Relaxed structures from a DFT study of Ti on Si's site in a stack of amorphous SiO2 between Mo(110) electrodes with 1.8 more O per nm²

They can include metastable forms and reference structures, such as a clean host or a free molecule. Learned potentials proposed many of the starting structures, and made any amorphous part.

A periodic cell (Mo80O88Si41Ti), relaxed in r2SCAN:
210
Lattice="10.3305 0 0 -0.961 10.8722 0 0.6395 -0.0669 28.3016" pbc="T T T"
Mo 0.25 2.482 0.012
Mo 2.779 4.326 0.049
Mo 5.118 6.475 0.036
Mo 8.17 0.507 0.133
Mo 2.957 1.747 0.11
Mo 8.007 3.132 0.056
Mo 5.328 3.812 0.061
Mo 7.754 5.913 0.118
Mo 2.462 7.228 0.054
Mo -0.096 7.819 0.081
Mo 7.4 8.585 0.061
Mo -0.458 10.721 0.057
Mo 2.109 9.883 0.157
Mo 4.392 0.029 2.183
Mo 9.378 1.417 2.23
Mo 6.738 2.131 2.24
Mo 4.149 2.763 2.244
Mo 1.459 3.458 2.227
Mo 9.15 4.138 2.239
Mo 6.52 4.821 2.227
Mo 3.881 5.502 2.193
Mo 8.912 6.841 2.215
Mo 6.24 7.555 2.189
Mo 3.634 8.206 2.238
Mo 0.989 8.901 2.246
Mo 8.689 9.56 2.193
Mo 6.022 10.287 2.194
Mo 1.683 0.758 2.281
Mo 1.221 6.164 2.251
Mo 7.968 3.115 4.448
Mo 7.71 5.85 4.448
Mo 5.062 6.522 4.446
Mo 7.463 8.572 4.445
Mo 4.836 9.231 4.443
Mo 8.193 0.416 4.461
Mo 5.564 1.079 4.454
Mo 2.905 1.75 4.462
Mo 0.254 2.457 4.49
Mo 5.316 3.805 4.474
Mo 2.675 4.47 4.459
Mo 0.029 5.163 4.483
Mo 2.44 7.191 4.455
Mo -0.216 7.888 4.467
Mo 2.194 9.915 4.472
Mo -0.466 10.62 4.485
Mo 4.345 0.055 6.623
Mo 6.506 4.822 6.639
Mo 1.67 0.756 6.724
Mo 6.734 2.101 6.75
Mo 4.088 2.759 6.708
Mo 1.451 3.451 6.697
Mo 9.123 4.171 6.701
Mo 3.849 5.52 6.698
Mo 1.222 6.167 6.731
Mo 8.889 6.882 6.684
Mo 6.293 7.563 6.656
Mo 3.639 8.2 6.693
Mo 1.011 8.894 6.662
Mo 8.675 9.6 6.73
Mo 6.021 10.264 6.713
Mo 9.37 1.433 6.776
Mo 3.022 1.67 8.814
Mo -0.041 5.113 8.801
Mo 5.123 6.521 8.788
Mo 4.839 9.343 8.762
Mo 2.227 9.967 8.803
Mo 0.194 2.563 8.932
Mo 7.86 3.226 8.927
Mo 5.199 3.962 8.877
Mo 7.675 5.877 8.872
Mo -0.247 7.915 8.869
Mo -0.411 10.432 8.897
Mo 8.236 0.434 8.985
Mo 5.61 1.143 8.965
Mo 2.564 4.397 8.973
Mo 2.51 7.298 8.955
Mo 7.355 8.63 8.992
O 1.849 2.719 10.032
O 7.092 1.793 10.249
O 9.356 6.282 10.318
O 9.839 0.614 10.437
O 4.16 6.876 10.582
Si 1.238 8.624 10.835
Si 4.312 5.245 10.927
O 7.129 8.277 10.903
O 2.688 4.937 11.264
Ti 6.451 3.461 11.618
O 1.838 9.8 11.806
O 8.285 3.829 11.93
Si 9.826 6.444 11.903
O 0.643 7.585 11.967
Si 9.878 0.358 12.066
O 5.277 4.806 12.164
O 0.258 5.078 12.371
Si 7.681 8.399 12.406
O 8.663 9.693 12.461
O 0.998 0.767 12.569
Si 1.81 4.636 12.596
O 8.55 7.034 12.733
O 8.854 1.318 12.822
O 2.025 3.096 13.008
O 4.119 9.841 12.979
O 6.721 2.593 13.248
Si 8.347 2.797 13.225
Si 2.529 10.067 13.235
O 6.493 8.65 13.483
Si 1.834 1.619 13.633
O 3.184 0.72 13.77
O 2.421 5.53 13.78
Si 5.179 9.346 14.107
O 2.034 9.011 14.382
O 9.233 3.311 14.506
O 5.489 10.695 14.946
O 1.057 1.848 15.049
O 4.422 8.273 15.062
Si 2.378 5.283 15.376
O 5.355 2.344 15.465
Si 0.104 3.061 15.612
Si 2.88 8.282 15.574
O 1.048 4.399 15.767
O 3.742 4.507 15.779
Si 6.25 1.06 15.936
O 2.349 6.796 15.97
O 7.737 1.544 16.314
Si 4.902 3.587 16.404
O 6.262 4.405 16.834
O 2.765 9.201 16.901
O 9.836 2.64 17.087
O 5.562 0.596 17.332
O 5.231 6.75 17.336
Si 8.709 1.551 17.593
O 0.34 9.793 17.683
O 9.354 0.093 17.828
O 4.28 2.94 17.757
Si 6.391 5.665 17.842
Si 1.898 9.938 18.031
O 7.944 6.125 18.062
O 3.169 0.637 18.257
Si 4.555 1.446 18.29
Si 9.382 9.994 18.631
Si 4.462 6.625 18.796
O 8.725 8.528 18.826
O 2.898 6.177 18.896
O 7.86 1.801 18.984
O 0.184 6.556 19.094
Si 8.917 6.947 19.11
O 5.574 5.488 19.287
O 2.192 9.248 19.443
O 4.702 8.038 19.503
O 5.283 1.547 19.73
Si 1.591 6.242 19.895
Si 6.815 1.122 20.056
O 5.875 10.364 20.081
O 9.802 10.664 20.062
O 8.35 6.66 20.592
O 1.407 4.842 20.691
Si 5.196 9.019 20.672
Si 2.31 8.905 21.003
O 1.964 7.321 21.052
O 7.151 1.631 21.548
O 6.348 8.27 21.517
O 3.815 9.282 21.52
Si -0.209 10.491 21.649
Si 7.362 7.031 21.797
O 1.173 9.672 21.845
Si 1.269 4.315 22.208
O 6.509 5.745 22.213
O 8.805 9.753 22.248
O 10.271 3.379 22.339
O 0.985 0.987 22.478
O 2.519 3.335 22.629
Si 7.417 1.534 23.123
O 8.224 7.423 23.113
Si 10.356 2.033 23.259
O 4.888 4.17 23.26
O 1.235 5.548 23.269
O 8.97 1.213 23.413
Si 5.769 5.466 23.605
Si 8.376 8.953 23.585
O 7.231 2.982 23.783
O 6.465 0.47 23.888
Si 3.56 3.504 23.854
O 4.84 6.686 24.079
O 7.039 9.358 24.406
O 9.656 9.096 24.574
O 0.484 2.53 24.741
O 4.339 9.101 24.721
O 3.986 2.227 24.758
O 6.815 5.223 24.843
Si 1.759 5.631 24.821
O 2.945 4.539 24.93
Si 5.645 10.068 24.887
O 2.438 7.119 25.049
Si 7.242 3.711 25.204
Si 4.025 7.566 25.154
O 0.468 5.067 25.698
O 8.658 3.547 25.984
Si 10.377 3.445 26.058
O 6.078 3.06 26.156
Si 9.763 9.029 26.153
Si 4.499 2.379 26.328
O 5.7 10.46 26.469
O 4.59 7.415 26.71
O 9.28 7.605 26.827
O 0.905 9.317 26.793
O 8.809 10.116 26.947
O 2.456 5.589 27.231
Mo 6.157 0.886 28.229
Mo 5.47 9.134 28.163
Mo 0.765 5.108 28.29

A periodic cell (Mo80O88Si41Ti), relaxed in r2SCAN:
210
Lattice="10.3305 0 0 -0.961 10.8722 0 0.6395 -0.0669 28.3016" pbc="T T T"
Mo 0.078 5.172 0.017
Mo 8.16 0.417 0.11
Mo 2.943 1.702 0.121
Mo 0.223 2.48 0.051
Mo 7.982 3.07 0.08
Mo 5.288 3.766 0.076
Mo 2.757 4.268 0.059
Mo 5.06 6.405 0.066
Mo 2.414 7.167 0.088
Mo -0.267 7.742 0.068
Mo 2.065 9.811 0.134
Mo -0.457 10.727 0.092
Mo 7.698 5.79 0.199
Mo 7.302 8.511 0.156
Mo 3.849 5.447 2.224
Mo 6.198 7.498 2.224
Mo 0.949 8.858 2.229
Mo 8.653 9.507 2.226
Mo 5.983 10.243 2.233
Mo 3.406 10.842 2.197
Mo 1.666 0.715 2.309
Mo 9.345 1.359 2.253
Mo 6.712 2.064 2.256
Mo 4.121 2.709 2.267
Mo 1.431 3.412 2.254
Mo 9.123 4.071 2.288
Mo 6.488 4.762 2.256
Mo 1.184 6.117 2.275
Mo 8.887 6.781 2.261
Mo 3.601 8.151 2.259
Mo 8.161 0.355 4.48
Mo 5.528 1.019 4.484
Mo 2.867 1.688 4.487
Mo 0.21 2.404 4.538
Mo 7.934 3.046 4.493
Mo 5.28 3.73 4.51
Mo 2.634 4.409 4.495
Mo -0.004 5.095 4.514
Mo 7.673 5.77 4.502
Mo 5.026 6.445 4.488
Mo 2.399 7.136 4.468
Mo -0.25 7.814 4.488
Mo 7.425 8.505 4.465
Mo 4.811 9.162 4.473
Mo 2.153 9.86 4.487
Mo -0.509 10.556 4.489
Mo 4.335 -0.016 6.653
Mo 4.061 2.706 6.738
Mo 1.421 3.383 6.736
Mo 6.486 4.707 6.731
Mo 3.803 5.464 6.711
Mo 8.861 6.815 6.702
Mo 6.264 7.472 6.71
Mo 3.591 8.136 6.716
Mo 0.968 8.849 6.654
Mo 8.642 9.532 6.728
Mo 5.981 10.18 6.72
Mo 1.641 0.713 6.762
Mo 9.336 1.365 6.817
Mo 6.701 2.018 6.777
Mo 9.09 4.075 6.805
Mo 1.182 6.093 6.753
Mo 2.929 1.606 8.821
Mo -0.053 5.07 8.83
Mo 5.102 6.451 8.801
Mo 4.809 9.293 8.822
Mo 2.183 9.898 8.804
Mo 8.233 0.31 8.903
Mo 5.633 1.102 8.948
Mo 5.139 3.86 8.93
Mo 2.429 7.275 8.94
Mo -0.311 7.808 8.861
Mo -0.439 10.344 8.928
Mo 2.525 4.276 8.997
Mo 7.323 8.536 8.993
Mo 7.619 5.704 9.05
Mo 0.139 2.452 9.152
Mo 7.906 3.169 9.21
O 1.898 2.651 10.151
O 9.332 6.277 10.35
O 6.145 2.633 10.401
O 9.756 0.435 10.455
O 3.945 7.005 10.499
Si 1.093 8.672 10.796
Si 4.021 5.4 10.899
O 7.088 8.315 10.917
O 9.355 3.067 11.068
O 2.412 5.058 11.202
Ti 6.383 4.212 11.438
O 1.707 9.834 11.775
Si 9.766 6.495 11.935
O 0.584 7.621 11.972
Si 9.727 0.323 12.104
O 4.927 5.066 12.2
Si 7.617 8.399 12.425
O 0.113 5.122 12.48
Si 1.683 4.673 12.604
O 8.615 9.669 12.575
O 0.793 0.869 12.663
O 8.555 1.266 12.707
Si 8.874 2.889 12.664
O 8.464 7.025 12.744
O 7.544 3.8 12.768
O 4.05 9.77 12.868
O 2 3.14 12.966
Si 2.481 10.068 13.163
O 6.412 8.61 13.47
O 3.193 0.755 13.594
Si 1.841 1.648 13.592
O 2.365 5.603 13.714
Si 5.121 9.38 14.028
O 9.669 3.162 14.119
O 2.004 9.081 14.38
O 5.46 10.803 14.715
O 1.312 1.841 15.119
O 4.401 8.373 15.066
O 5.558 2.497 15.249
Si 2.43 5.337 15.307
Si 0.257 3.043 15.485
O 3.85 4.609 15.606
Si 2.861 8.343 15.565
O 1.144 4.411 15.728
Si 6.309 1.131 15.761
O 2.372 6.835 15.928
O 7.807 1.475 16.21
Si 5.015 3.69 16.227
O 6.335 4.527 16.731
O 9.839 2.686 16.912
O 2.765 9.219 16.914
O 5.531 0.659 17.1
O 5.248 6.836 17.343
Si 8.761 1.577 17.493
O 4.353 3 17.54
O 9.467 0.16 17.792
Si 6.413 5.736 17.804
O 0.386 9.751 17.765
Si 1.94 10.015 18.03
O 3.166 0.739 18.096
Si 4.576 1.511 18.101
O 7.954 6.208 18.066
Si 9.413 10.042 18.662
Si 4.48 6.648 18.798
O 7.887 1.818 18.885
O 2.905 6.233 18.878
O 8.701 8.604 18.877
O 0.188 6.637 19.087
Si 8.918 7.018 19.128
O 5.578 5.472 19.225
O 5.312 1.581 19.541
O 2.366 9.475 19.472
O 4.745 8.012 19.585
Si 1.599 6.327 19.879
Si 6.822 1.155 19.959
O 5.881 10.394 20.021
O 9.829 10.734 20.079
O 8.366 6.697 20.61
O 1.419 4.941 20.7
Si 5.246 9.059 20.692
O 1.977 7.445 20.991
Si 2.382 9.015 21.005
O 7.083 1.666 21.477
O 6.422 8.359 21.548
O 3.885 9.328 21.569
Si -0.163 10.555 21.663
Si 7.402 7.091 21.831
O 1.24 9.771 21.848
Si 1.278 4.391 22.209
O 6.519 5.819 22.238
O 10.281 3.453 22.332
O 8.872 9.782 22.258
O 1.013 1.058 22.482
O 2.522 3.399 22.621
Si 7.395 1.546 23.053
O 8.283 7.464 23.141
Si 10.349 2.091 23.231
O 8.963 1.265 23.289
O 4.89 4.199 23.256
O 1.25 5.616 23.278
Si 5.778 5.486 23.618
Si 8.459 8.996 23.61
O 6.498 0.446 23.84
O 7.194 2.966 23.773
Si 3.557 3.541 23.853
O 4.841 6.686 24.118
O 7.123 9.402 24.444
O 9.762 9.169 24.564
O 0.443 2.549 24.735
O 4.392 9.099 24.74
O 3.966 2.252 24.752
Si 1.751 5.658 24.84
O 2.938 4.565 24.938
O 6.817 5.207 24.853
Si 5.695 10.08 24.888
O 2.444 7.14 25.094
Si 7.217 3.684 25.202
Si 4.034 7.578 25.184
O 0.443 5.077 25.684
O 8.63 3.522 25.991
Si 10.348 3.458 26.059
O 6.055 3.035 26.16
Si 9.823 9.224 26.153
Si 4.472 2.364 26.329
O 5.716 10.475 26.473
O 4.58 7.416 26.747
O 9.212 7.856 26.817
O 9.055 10.511 26.798
O 0.976 9.329 26.87
O 2.41 5.547 27.256
Mo 5.457 9.076 28.161
Mo 6.143 0.832 28.257

A periodic cell (Mo80O88Si41Ti), relaxed in r2SCAN:
210
Lattice="10.3305 0 0 -0.961 10.8722 0 0.6395 -0.0669 28.3016" pbc="T T T"
Mo 0.244 2.473 0.008
Mo 2.779 4.314 0.049
Mo 5.114 6.464 0.038
Mo 8.162 0.493 0.133
Mo 2.955 1.737 0.107
Mo 8.002 3.12 0.056
Mo 5.324 3.799 0.058
Mo 7.746 5.896 0.117
Mo 2.461 7.21 0.056
Mo -0.106 7.796 0.075
Mo 7.384 8.574 0.052
Mo 2.102 9.871 0.149
Mo -0.456 10.713 0.054
Mo 4.39 0.015 2.18
Mo 9.374 1.404 2.226
Mo 6.733 2.119 2.24
Mo 4.146 2.75 2.243
Mo 1.456 3.445 2.227
Mo 9.148 4.124 2.239
Mo 6.516 4.81 2.226
Mo 3.879 5.488 2.195
Mo 1.22 6.15 2.249
Mo 8.912 6.829 2.209
Mo 6.238 7.54 2.186
Mo 3.634 8.191 2.238
Mo 0.987 8.889 2.234
Mo 8.687 9.545 2.188
Mo 6.019 10.274 2.195
Mo 1.683 0.744 2.27
Mo 8.193 0.398 4.449
Mo 7.965 3.103 4.448
Mo 7.461 8.553 4.437
Mo 4.838 9.215 4.444
Mo 5.562 1.066 4.454
Mo 2.903 1.735 4.459
Mo 0.254 2.444 4.487
Mo 5.312 3.785 4.477
Mo 2.674 4.453 4.457
Mo 0.027 5.153 4.48
Mo 7.705 5.831 4.45
Mo 5.059 6.499 4.45
Mo 2.438 7.178 4.455
Mo -0.213 7.863 4.456
Mo 2.19 9.904 4.466
Mo -0.468 10.601 4.466
Mo 4.363 0.029 6.621
Mo 1.001 8.888 6.649
Mo 1.682 0.747 6.719
Mo 9.381 1.412 6.742
Mo 6.736 2.084 6.74
Mo 4.1 2.749 6.715
Mo 1.457 3.443 6.699
Mo 9.133 4.144 6.705
Mo 6.508 4.782 6.67
Mo 3.849 5.498 6.7
Mo 1.221 6.152 6.726
Mo 8.89 6.868 6.678
Mo 6.284 7.538 6.655
Mo 3.633 8.18 6.692
Mo 8.684 9.575 6.703
Mo 6.023 10.233 6.694
Mo 2.983 1.651 8.797
Mo -0.042 5.096 8.808
Mo 7.684 5.879 8.847
Mo 5.138 6.499 8.761
Mo 4.847 9.34 8.788
Mo 2.223 9.935 8.786
Mo 8.295 0.38 8.868
Mo 5.612 1.099 8.907
Mo 0.17 2.547 8.939
Mo 7.874 3.149 8.928
Mo 2.487 7.301 8.942
Mo -0.258 7.888 8.852
Mo -0.41 10.412 8.909
Mo 5.194 3.942 8.974
Mo 2.596 4.355 8.982
Mo 7.366 8.589 8.991
O 1.838 2.716 10.046
O 6.269 2.609 10.297
O 9.351 6.286 10.319
O 9.808 0.643 10.424
O 4.078 6.984 10.508
Si 1.169 8.73 10.814
O 7.07 8.386 10.908
Si 4.237 5.387 10.954
O 2.631 5.028 11.288
Ti 6.416 3.826 11.778
O 1.765 9.875 11.829
Si 9.792 6.509 11.903
O 0.603 7.658 11.933
O 8.278 4.052 12.015
Si 9.792 0.464 12.063
O 5.167 5.12 12.266
O 0.235 5.173 12.436
Si 7.628 8.489 12.41
O 8.564 9.814 12.502
O 0.89 0.873 12.627
Si 1.78 4.715 12.637
O 8.73 1.479 12.709
O 8.514 7.128 12.711
O 1.991 3.167 13.029
O 4.064 9.892 12.994
Si 2.473 10.12 13.25
O 6.697 2.881 13.347
Si 8.332 2.955 13.252
O 6.437 8.694 13.492
Si 1.793 1.691 13.659
O 3.129 0.775 13.772
O 2.408 5.588 13.826
Si 5.13 9.396 14.117
O 1.989 9.063 14.402
O 9.253 3.362 14.536
O 5.449 10.748 14.953
O 1.068 1.917 15.102
O 4.382 8.324 15.076
Si 2.364 5.341 15.421
O 5.31 2.368 15.495
Si 2.844 8.339 15.592
Si 0.104 3.119 15.662
O 1.034 4.463 15.826
O 3.723 4.554 15.82
Si 6.221 1.097 15.965
O 2.325 6.855 16.01
O 7.711 1.586 16.328
Si 4.876 3.619 16.434
O 6.248 4.425 16.851
O 2.747 9.272 16.91
O 9.813 2.681 17.119
O 5.219 6.773 17.34
O 5.546 0.633 17.368
Si 8.685 1.586 17.608
O 0.32 9.855 17.68
O 9.323 0.122 17.834
O 4.26 2.975 17.792
Si 6.382 5.692 17.849
O 7.936 6.15 18.06
Si 1.874 9.982 18.051
O 3.157 0.672 18.316
Si 4.541 1.484 18.329
Si 9.361 10.028 18.632
Si 4.449 6.65 18.8
O 8.721 8.553 18.815
O 2.888 6.192 18.903
O 7.842 1.833 19.001
O 0.174 6.575 19.101
Si 8.909 6.973 19.108
O 5.567 5.521 19.296
O 2.147 9.246 19.444
O 4.68 8.068 19.499
O 5.275 1.587 19.765
Si 1.58 6.257 19.902
Si 6.806 1.145 20.074
O 5.857 10.387 20.082
O 9.776 10.689 20.067
O 8.333 6.692 20.587
O 1.392 4.855 20.694
Si 5.175 9.043 20.673
Si 2.288 8.917 21.006
O 1.958 7.33 21.063
O 6.324 8.288 21.518
O 3.792 9.309 21.515
O 7.162 1.639 21.563
Si -0.229 10.506 21.652
Si 7.342 7.051 21.793
O 1.147 9.679 21.847
Si 1.259 4.325 22.212
O 6.494 5.76 22.205
O 10.261 3.388 22.346
O 8.784 9.77 22.251
O 0.974 0.999 22.483
O 2.513 3.346 22.627
Si 7.415 1.542 23.14
O 8.207 7.436 23.109
Si 10.349 2.044 23.269
O 4.884 4.176 23.26
O 1.225 5.556 23.274
O 8.966 1.223 23.439
Si 5.761 5.476 23.601
Si 8.365 8.963 23.587
O 7.225 2.993 23.788
O 6.457 0.479 23.898
Si 3.554 3.51 23.852
O 4.828 6.692 24.076
O 7.029 9.364 24.411
O 9.649 9.1 24.571
O 0.486 2.542 24.747
O 4.329 9.106 24.721
O 3.979 2.232 24.754
O 6.814 5.24 24.836
Si 1.752 5.636 24.826
O 2.94 4.545 24.928
Si 5.635 10.072 24.891
O 2.43 7.124 25.055
Si 7.235 3.728 25.206
Si 4.017 7.57 25.155
O 0.462 5.073 25.703
O 8.651 3.557 25.987
Si 10.37 3.452 26.064
Si 9.76 9.026 26.15
O 6.065 3.082 26.151
Si 4.498 2.377 26.325
O 5.691 10.456 26.473
O 4.588 7.417 26.708
O 9.273 7.603 26.819
O 0.904 9.307 26.791
O 8.809 10.113 26.946
O 2.454 5.578 27.23
Mo 6.149 0.876 28.235
Mo 5.479 9.115 28.153
Mo 0.762 5.101 28.29

A periodic cell (Mo80O88Si41Ti), relaxed in r2SCAN:
210
Lattice="10.3305 0 0 -0.961 10.8722 0 0.6395 -0.0669 28.3016" pbc="T T T"
Mo 7.974 3.083 0.047
Mo 2.74 4.282 0.043
Mo 5.083 6.439 0.031
Mo 2.432 7.188 0.049
Mo 7.351 8.547 0.049
Mo 8.128 0.464 0.126
Mo 2.929 1.712 0.087
Mo 5.294 3.768 0.064
Mo 7.702 5.856 0.12
Mo -0.144 7.75 0.095
Mo 2.065 9.845 0.144
Mo -0.488 10.699 0.062
Mo 9.338 1.374 2.222
Mo 6.698 2.08 2.238
Mo 4.105 2.716 2.24
Mo 1.427 3.412 2.21
Mo 9.113 4.088 2.235
Mo 6.482 4.777 2.216
Mo 3.844 5.461 2.185
Mo 1.189 6.124 2.246
Mo 8.882 6.798 2.21
Mo 6.203 7.514 2.182
Mo 3.595 8.165 2.227
Mo 0.952 8.863 2.234
Mo 8.648 9.518 2.191
Mo 5.983 10.246 2.191
Mo 3.395 10.855 2.175
Mo 1.643 0.719 2.27
Mo 7.922 3.058 4.441
Mo 2.621 4.423 4.439
Mo 7.666 5.793 4.441
Mo 5.008 6.47 4.426
Mo 2.384 7.143 4.444
Mo 7.422 8.52 4.424
Mo 4.788 9.185 4.447
Mo 8.142 0.367 4.469
Mo 5.514 1.024 4.455
Mo 2.86 1.696 4.454
Mo 0.2 2.407 4.494
Mo 5.266 3.745 4.468
Mo -0.017 5.106 4.471
Mo -0.26 7.831 4.453
Mo 2.144 9.864 4.471
Mo -0.508 10.56 4.473
Mo 6.464 4.731 6.596
Mo 6.253 7.514 6.628
Mo 4.304 0.004 6.657
Mo 1.626 0.706 6.716
Mo 4.032 2.705 6.672
Mo 1.411 3.397 6.683
Mo 9.08 4.111 6.7
Mo 3.785 5.475 6.682
Mo 1.169 6.122 6.721
Mo 8.844 6.824 6.663
Mo 3.583 8.165 6.687
Mo 0.958 8.851 6.686
Mo 8.641 9.554 6.692
Mo 5.961 10.199 6.697
Mo 9.328 1.386 6.758
Mo 6.688 2.032 6.758
Mo 5.148 6.428 8.656
Mo 2.915 1.635 8.817
Mo -0.063 5.089 8.786
Mo 7.663 5.792 8.845
Mo 4.667 9.114 8.799
Mo 2.085 9.883 8.824
Mo 5.473 1.052 8.882
Mo 0.167 2.504 8.924
Mo 5.15 3.831 8.906
Mo 2.573 4.353 8.945
Mo -0.362 7.866 8.885
Mo 7.292 8.596 8.934
Mo -0.49 10.422 8.935
Mo 8.182 0.231 8.951
Mo 7.826 3.238 8.956
Mo 2.318 7.176 9.086
O 1.809 2.762 10.054
O 9.277 6.232 10.313
O 4.185 7.287 10.311
O 6.794 0.607 10.498
O 9.842 0.603 10.553
O 2.377 5.598 10.687
Si 4.024 5.665 10.817
O 6.911 8.165 10.799
Si 1.055 8.572 10.918
O 7.818 3.064 11.044
Ti 6.009 3.968 11.344
Si 7.157 1.676 11.68
Si 9.612 6.413 11.93
O 1.621 9.736 11.937
O 0.449 7.512 12.048
O 4.888 5.281 12.123
Si 9.622 0.238 12.155
O 5.83 2.357 12.288
Si 7.469 8.325 12.293
O 8.556 9.518 12.327
O 10.074 4.989 12.526
O 8.246 0.972 12.632
O 8.26 6.939 12.663
O 3.985 9.992 13.041
O 1.48 2.976 13.107
O 0.425 0.647 13.199
O 6.309 8.68 13.344
Si 2.384 10.088 13.312
Si 0.698 4.304 13.624
O 2.942 0.731 13.753
Si 1.554 1.552 13.891
O 1.866 5.311 14.119
Si 5.154 9.523 14.071
O 2.035 9.044 14.527
O 6.68 -0.001 14.765
O 10.117 3.874 14.923
O 5.83 2.558 15.241
O 4.501 8.537 15.166
O 4.119 4.679 15.442
O 1.284 1.849 15.48
Si 2.609 5.279 15.562
Si 2.98 8.37 15.68
Si 6.555 1.206 15.807
O 2.635 6.829 16.015
Si 0.598 3.174 16.168
Si 5.214 3.744 16.169
O 8.022 1.592 16.354
O 1.736 4.296 16.556
O 6.495 4.576 16.758
O 5.686 0.723 17.091
O 2.835 9.179 17.068
O 5.335 6.861 17.323
O 10.02 2.734 17.449
O 4.468 3.056 17.439
Si 8.851 1.613 17.734
Si 6.518 5.796 17.811
O 0.445 9.809 17.835
O 9.47 0.149 17.978
O 3.246 0.8 17.963
Si 4.656 1.569 18.024
O 8.054 6.277 18.052
Si 2.002 10.085 18.09
Si 4.558 6.695 18.776
Si 9.494 10.053 18.778
O 3.002 6.219 18.864
O 7.897 1.861 19.046
O 8.816 8.606 19.006
O 0.274 6.611 19.055
O 5.691 5.566 19.244
Si 9.018 7.01 19.156
O 5.29 1.63 19.511
O 4.734 8.101 19.516
O 2.405 9.709 19.594
Si 1.686 6.318 19.844
Si 6.762 1.203 20.032
O 5.866 10.448 20.095
O -0.384 10.748 20.177
O 8.454 6.612 20.619
O 1.507 4.944 20.681
Si 5.27 9.064 20.684
O 2.023 7.483 20.914
Si 2.429 9.044 21.053
O 6.487 8.318 21.435
O 6.914 1.741 21.547
O 3.944 9.271 21.625
Si 7.426 7.037 21.778
Si -0.097 10.525 21.761
O 1.292 9.719 21.976
Si 1.322 4.369 22.174
O 6.498 5.797 22.183
O 10.331 3.419 22.255
O 8.909 9.749 22.286
O 1.053 1.019 22.597
O 2.561 3.381 22.601
Si 7.365 1.588 23.078
O 8.247 7.421 23.122
O 8.94 1.263 23.159
Si 10.33 2.087 23.199
O 4.922 4.186 23.273
O 1.26 5.587 23.251
Si 5.775 5.508 23.584
Si 8.412 8.949 23.594
O 7.271 3.007 23.816
Si 3.58 3.526 23.845
O 6.488 0.502 23.901
O 4.822 6.709 24.054
O 7.065 9.385 24.386
O 9.681 9.068 24.599
O 3.976 2.232 24.737
O 0.338 2.574 24.711
O 4.357 9.118 24.722
O 6.827 5.281 24.819
Si 1.758 5.646 24.815
O 2.943 4.55 24.92
Si 5.666 10.085 24.882
O 2.436 7.134 25.058
Si 4.022 7.584 25.145
Si 7.213 3.767 25.216
O 0.45 5.087 25.668
O 8.607 3.623 26.043
O 6.017 3.141 26.135
Si 10.326 3.481 26.051
Si 9.762 8.999 26.175
Si 4.487 2.361 26.312
O 5.714 10.452 26.471
O 4.582 7.411 26.7
O 9.261 7.578 26.831
O 0.9 9.287 26.826
O 8.796 10.085 26.953
O 2.429 5.554 27.224
Mo 5.46 9.083 28.142
Mo 6.112 0.851 28.229
Mo 0.848 2.386 28.297
Mo 0.736 5.075 28.285
